Relaxed structures from a DFT study of the Si adatom on Si/Ti-terminated FeB-type TiSi(010)

They can include metastable forms and reference structures, such as a clean host or a free molecule. Learned potentials proposed many of the starting structures, and made any amorphous part.

The clean face (12 Si and 12 Ti atoms), relaxed in r2SCAN with the first 12 atoms held:
24
Lattice="4.9895 0 0 0 6.5063 0 0 0 24" pbc="T T F"
Si 3.217 0.286 6.5
Ti 0.64 1.144 6.5
Si 4.267 3.539 6.5
Ti 1.855 4.398 6.5
Ti 3.135 2.109 8.316
Si 0.722 2.967 8.316
Ti 4.349 5.362 8.316
Si 1.773 6.22 8.316
Si 3.217 0.286 10.131
Ti 0.64 1.144 10.131
Si 4.267 3.539 10.131
Ti 1.855 4.398 10.131
Ti 3.138 2.105 11.949
Ti 4.346 5.358 11.949
Si 0.728 2.969 11.95
Si 1.767 6.222 11.95
Si 3.199 0.284 13.744
Si 4.285 3.537 13.744
Ti 0.619 1.155 13.811
Ti 1.875 4.408 13.811
Ti 3.062 2.134 15.412
Ti 4.423 5.387 15.412
Si 0.551 3.011 15.681
Si 1.944 6.264 15.681

A slab (48 Si and 48 Ti atoms), relaxed in r2SCAN with the first 48 atoms held:
96
Lattice="9.9791 -6.5063 0 9.9791 6.5063 0 0 0 24" pbc="T T F"
Ti 10.619 -5.362 6.5
Si 9.257 -2.967 6.5
Si 14.246 -2.967 6.5
Ti 6.844 -2.109 6.5
Ti 11.834 -2.109 6.5
Si 3.217 0.286 6.5
Si 8.207 0.286 6.5
Si 13.196 0.286 6.5
Si 18.186 0.286 6.5
Ti 5.63 1.145 6.5
Ti 10.619 1.144 6.5
Ti 15.609 1.144 6.5
Si 9.257 3.539 6.5
Si 14.246 3.539 6.5
Ti 6.844 4.398 6.5
Ti 11.834 4.398 6.5
Ti 8.124 -4.398 8.316
Ti 13.114 -4.398 8.316
Si 5.712 -3.539 8.316
Si 10.701 -3.539 8.316
Ti 4.349 -1.145 8.316
Ti 9.339 -1.145 8.316
Ti 14.328 -1.144 8.316
Si 1.773 -0.286 8.316
Si 6.762 -0.286 8.316
Si 11.752 -0.286 8.316
Si 16.741 -0.286 8.316
Ti 8.124 2.109 8.316
Ti 13.114 2.109 8.316
Si 5.712 2.967 8.316
Si 10.701 2.967 8.316
Ti 9.339 5.362 8.316
Ti 10.619 -5.362 10.131
Si 9.257 -2.967 10.131
Si 14.246 -2.967 10.131
Ti 6.844 -2.109 10.131
Ti 11.834 -2.109 10.131
Si 3.217 0.286 10.131
Si 8.207 0.286 10.131
Si 13.196 0.286 10.131
Si 18.186 0.286 10.131
Ti 5.63 1.145 10.131
Ti 10.619 1.144 10.131
Ti 15.609 1.144 10.131
Si 9.257 3.539 10.131
Si 14.246 3.539 10.131
Ti 6.844 4.398 10.131
Ti 11.834 4.398 10.131
Ti 8.127 -4.401 11.949
Ti 13.117 -4.401 11.949
Si 5.717 -3.537 11.95
Si 10.706 -3.537 11.95
Ti 4.347 -1.148 11.949
Ti 9.336 -1.148 11.949
Ti 14.326 -1.148 11.949
Si 1.768 -0.284 11.95
Si 6.757 -0.284 11.95
Si 11.747 -0.284 11.95
Si 16.736 -0.284 11.95
Ti 8.127 2.105 11.949
Ti 13.117 2.105 11.949
Si 5.717 2.969 11.95
Si 10.706 2.969 11.95
Ti 9.336 5.358 11.949
Si 9.273 -2.968 13.744
Si 14.262 -2.968 13.744
Si 3.201 0.285 13.744
Si 8.191 0.285 13.744
Si 13.18 0.285 13.744
Si 18.17 0.285 13.744
Si 9.273 3.538 13.744
Si 14.262 3.538 13.744
Ti 10.601 -5.349 13.812
Ti 6.863 -2.096 13.812
Ti 11.852 -2.096 13.812
Ti 5.611 1.157 13.812
Ti 10.601 1.157 13.812
Ti 15.59 1.157 13.812
Ti 6.863 4.41 13.812
Ti 11.852 4.41 13.812
Ti 8.049 -4.372 15.412
Ti 13.038 -4.372 15.412
Ti 4.425 -1.118 15.412
Ti 9.415 -1.119 15.412
Ti 14.404 -1.119 15.412
Ti 8.049 2.135 15.412
Ti 13.038 2.135 15.412
Ti 9.415 5.388 15.412
Si 5.538 -3.496 15.682
Si 10.527 -3.496 15.682
Si 1.947 -0.243 15.682
Si 6.936 -0.243 15.682
Si 11.926 -0.243 15.682
Si 16.915 -0.243 15.682
Si 5.538 3.01 15.682
Si 10.527 3.01 15.682

A slab (49 Si and 48 Ti atoms), relaxed in r2SCAN with the first 48 atoms held:
97
Lattice="9.9791 -6.5063 0 9.9791 6.5063 0 0 0 24" pbc="T T F"
Ti 10.619 -5.362 6.5
Si 9.257 -2.967 6.5
Si 14.246 -2.967 6.5
Ti 6.844 -2.109 6.5
Ti 11.834 -2.109 6.5
Si 3.217 0.286 6.5
Si 8.207 0.286 6.5
Si 13.196 0.286 6.5
Si 18.186 0.286 6.5
Ti 5.63 1.145 6.5
Ti 10.619 1.144 6.5
Ti 15.609 1.144 6.5
Si 9.257 3.539 6.5
Si 14.246 3.539 6.5
Ti 6.844 4.398 6.5
Ti 11.834 4.398 6.5
Ti 8.124 -4.398 8.316
Ti 13.114 -4.398 8.316
Si 5.712 -3.539 8.316
Si 10.701 -3.539 8.316
Ti 4.349 -1.145 8.316
Ti 9.339 -1.145 8.316
Ti 14.328 -1.144 8.316
Si 1.773 -0.286 8.316
Si 6.762 -0.286 8.316
Si 11.752 -0.286 8.316
Si 16.741 -0.286 8.316
Ti 8.124 2.109 8.316
Ti 13.114 2.109 8.316
Si 5.712 2.967 8.316
Si 10.701 2.967 8.316
Ti 9.339 5.362 8.316
Ti 10.619 -5.362 10.131
Si 9.257 -2.967 10.131
Si 14.246 -2.967 10.131
Ti 6.844 -2.109 10.131
Ti 11.834 -2.109 10.131
Si 3.217 0.286 10.131
Si 8.207 0.286 10.131
Si 13.196 0.286 10.131
Si 18.186 0.286 10.131
Ti 5.63 1.145 10.131
Ti 10.619 1.144 10.131
Ti 15.609 1.144 10.131
Si 9.257 3.539 10.131
Si 14.246 3.539 10.131
Ti 6.844 4.398 10.131
Ti 11.834 4.398 10.131
Ti 8.127 -4.402 11.938
Ti 13.116 -4.402 11.935
Si 5.725 -3.539 11.948
Ti 9.336 -1.159 11.946
Si 6.761 -0.285 11.95
Si 11.742 -0.277 11.95
Si 16.73 -0.29 11.94
Si 5.709 2.966 11.95
Ti 9.339 5.366 11.945
Si 10.703 -3.539 11.956
Ti 4.352 -1.15 11.95
Ti 14.32 -1.155 11.96
Si 1.774 -0.286 11.952
Ti 8.126 2.116 11.954
Ti 13.116 2.107 11.951
Si 10.697 2.979 11.956
Si 3.218 0.295 13.738
Si 8.198 0.29 13.736
Si 13.176 0.288 13.745
Si 18.145 0.273 13.728
Si 14.284 3.526 13.748
Ti 10.617 -5.349 13.807
Si 9.268 -2.993 13.759
Si 14.246 -3.004 13.762
Ti 6.866 -2.102 13.819
Ti 11.854 -2.093 13.806
Ti 15.589 1.149 13.794
Ti 5.629 1.155 13.803
Ti 10.597 1.179 13.814
Si 9.267 3.577 13.771
Ti 6.835 4.401 13.798
Ti 11.861 4.409 13.809
Ti 4.476 -1.125 15.398
Ti 9.402 -1.114 15.395
Ti 14.389 -1.129 15.413
Ti 8.043 2.134 15.411
Ti 13.049 2.142 15.42
Ti 8.185 -4.467 15.503
Ti 12.993 -4.415 15.469
Ti 9.412 5.472 15.477
Si 5.574 -3.532 15.686
Si 10.643 -3.326 15.73
Si 2.028 -0.381 15.723
Si 16.871 -0.256 15.654
Si 6.947 -0.237 15.677
Si 11.912 -0.216 15.675
Si 5.524 2.997 15.691
Si 10.522 3.039 15.699
Si 10.453 -5.434 16.615

A slab (49 Si and 48 Ti atoms), relaxed in r2SCAN with the first 48 atoms held:
97
Lattice="9.9791 -6.5063 0 9.9791 6.5063 0 0 0 24" pbc="T T F"
Ti 10.619 -5.362 6.5
Si 9.257 -2.967 6.5
Si 14.246 -2.967 6.5
Ti 6.844 -2.109 6.5
Ti 11.834 -2.109 6.5
Si 3.217 0.286 6.5
Si 8.207 0.286 6.5
Si 13.196 0.286 6.5
Si 18.186 0.286 6.5
Ti 5.63 1.145 6.5
Ti 10.619 1.144 6.5
Ti 15.609 1.144 6.5
Si 9.257 3.539 6.5
Si 14.246 3.539 6.5
Ti 6.844 4.398 6.5
Ti 11.834 4.398 6.5
Ti 8.124 -4.398 8.316
Ti 13.114 -4.398 8.316
Si 5.712 -3.539 8.316
Si 10.701 -3.539 8.316
Ti 4.349 -1.145 8.316
Ti 9.339 -1.145 8.316
Ti 14.328 -1.144 8.316
Si 1.773 -0.286 8.316
Si 6.762 -0.286 8.316
Si 11.752 -0.286 8.316
Si 16.741 -0.286 8.316
Ti 8.124 2.109 8.316
Ti 13.114 2.109 8.316
Si 5.712 2.967 8.316
Si 10.701 2.967 8.316
Ti 9.339 5.362 8.316
Ti 10.619 -5.362 10.131
Si 9.257 -2.967 10.131
Si 14.246 -2.967 10.131
Ti 6.844 -2.109 10.131
Ti 11.834 -2.109 10.131
Si 3.217 0.286 10.131
Si 8.207 0.286 10.131
Si 13.196 0.286 10.131
Si 18.186 0.286 10.131
Ti 5.63 1.145 10.131
Ti 10.619 1.144 10.131
Ti 15.609 1.144 10.131
Si 9.257 3.539 10.131
Si 14.246 3.539 10.131
Ti 6.844 4.398 10.131
Ti 11.834 4.398 10.131
Ti 8.123 -4.4 11.948
Ti 13.117 -4.404 11.943
Si 10.71 -3.537 11.949
Ti 4.341 -1.143 11.949
Ti 14.326 -1.15 11.95
Si 16.732 -0.282 11.944
Ti 8.125 2.102 11.948
Si 5.712 2.966 11.948
Si 10.708 2.967 11.946
Si 5.711 -3.529 11.953
Ti 9.335 -1.153 11.952
Si 1.774 -0.278 11.955
Si 6.752 -0.287 11.953
Si 11.746 -0.287 11.95
Ti 13.119 2.106 11.956
Ti 9.338 5.362 11.951
Si 9.276 -2.975 13.746
Si 8.192 0.278 13.745
Si 13.176 0.278 13.746
Si 18.157 0.284 13.741
Si 9.276 3.533 13.738
Ti 10.585 -5.348 13.796
Si 14.266 -2.988 13.753
Ti 6.873 -2.098 13.817
Ti 11.846 -2.103 13.823
Si 3.191 0.293 13.763
Ti 5.62 1.158 13.81
Ti 10.602 1.156 13.809
Ti 15.58 1.157 13.801
Si 14.27 3.56 13.762
Ti 6.864 4.41 13.792
Ti 11.851 4.408 13.797
Ti 8.048 -4.381 15.417
Ti 9.411 -1.129 15.42
Ti 14.398 -1.131 15.411
Ti 8.063 2.129 15.412
Ti 13.042 2.132 15.414
Ti 9.367 5.371 15.419
Ti 13.057 -4.365 15.512
Ti 4.381 -1.119 15.496
Si 5.552 -3.516 15.683
Si 10.513 -3.522 15.69
Si 1.832 -0.25 15.688
Si 6.936 -0.231 15.686
Si 11.921 -0.246 15.684
Si 16.888 -0.243 15.668
Si 5.581 3.026 15.672
Si 10.537 3.021 15.676
Si 3.445 0.392 17.258

A slab (49 Si and 48 Ti atoms), relaxed in r2SCAN with the first 48 atoms held:
97
Lattice="9.9791 -6.5063 0 9.9791 6.5063 0 0 0 24" pbc="T T F"
Ti 10.619 -5.362 6.5
Si 9.257 -2.967 6.5
Si 14.246 -2.967 6.5
Ti 6.844 -2.109 6.5
Ti 11.834 -2.109 6.5
Si 3.217 0.286 6.5
Si 8.207 0.286 6.5
Si 13.196 0.286 6.5
Si 18.186 0.286 6.5
Ti 5.63 1.145 6.5
Ti 10.619 1.144 6.5
Ti 15.609 1.144 6.5
Si 9.257 3.539 6.5
Si 14.246 3.539 6.5
Ti 6.844 4.398 6.5
Ti 11.834 4.398 6.5
Ti 8.124 -4.398 8.316
Ti 13.114 -4.398 8.316
Si 5.712 -3.539 8.316
Si 10.701 -3.539 8.316
Ti 4.349 -1.145 8.316
Ti 9.339 -1.145 8.316
Ti 14.328 -1.144 8.316
Si 1.773 -0.286 8.316
Si 6.762 -0.286 8.316
Si 11.752 -0.286 8.316
Si 16.741 -0.286 8.316
Ti 8.124 2.109 8.316
Ti 13.114 2.109 8.316
Si 5.712 2.967 8.316
Si 10.701 2.967 8.316
Ti 9.339 5.362 8.316
Ti 10.619 -5.362 10.131
Si 9.257 -2.967 10.131
Si 14.246 -2.967 10.131
Ti 6.844 -2.109 10.131
Ti 11.834 -2.109 10.131
Si 3.217 0.286 10.131
Si 8.207 0.286 10.131
Si 13.196 0.286 10.131
Si 18.186 0.286 10.131
Ti 5.63 1.145 10.131
Ti 10.619 1.144 10.131
Ti 15.609 1.144 10.131
Si 9.257 3.539 10.131
Si 14.246 3.539 10.131
Ti 6.844 4.398 10.131
Ti 11.834 4.398 10.131
Ti 8.127 -4.404 11.943
Ti 13.114 -4.404 11.948
Si 5.72 -3.536 11.949
Si 10.701 -3.54 11.949
Ti 9.336 -1.15 11.949
Si 11.743 -0.282 11.944
Ti 13.112 2.107 11.948
Si 5.719 2.967 11.946
Ti 9.33 5.363 11.949
Ti 4.346 -1.153 11.952
Ti 14.327 -1.145 11.951
Si 1.762 -0.286 11.953
Si 6.756 -0.287 11.95
Si 16.742 -0.278 11.955
Ti 8.129 2.106 11.956
Si 10.7 2.977 11.953
Si 14.266 -2.974 13.738
Si 3.202 0.278 13.745
Si 8.186 0.278 13.746
Si 13.167 0.284 13.741
Si 14.265 3.531 13.747
Ti 10.61 -5.348 13.81
Si 9.276 -2.988 13.753
Ti 6.856 -2.103 13.823
Ti 11.854 -2.097 13.792
Si 18.159 0.294 13.764
Ti 5.612 1.156 13.809
Ti 10.59 1.157 13.801
Ti 15.575 1.158 13.797
Si 9.28 3.56 13.762
Ti 6.861 4.408 13.797
Ti 11.862 4.408 13.817
Ti 13.052 -4.377 15.412
Ti 4.421 -1.128 15.42
Ti 9.408 -1.131 15.411
Ti 14.356 -1.136 15.419
Ti 8.052 2.132 15.414
Ti 13.037 2.126 15.417
Ti 8.067 -4.364 15.512
Ti 9.37 5.388 15.496
Si 5.523 -3.521 15.691
Si 10.57 -3.48 15.672
Si 16.801 -0.251 15.689
Si 1.946 -0.231 15.686
Si 6.931 -0.245 15.685
Si 11.898 -0.243 15.668
Si 5.547 3.021 15.676
Si 10.541 2.99 15.683
Si 18.414 0.392 17.258
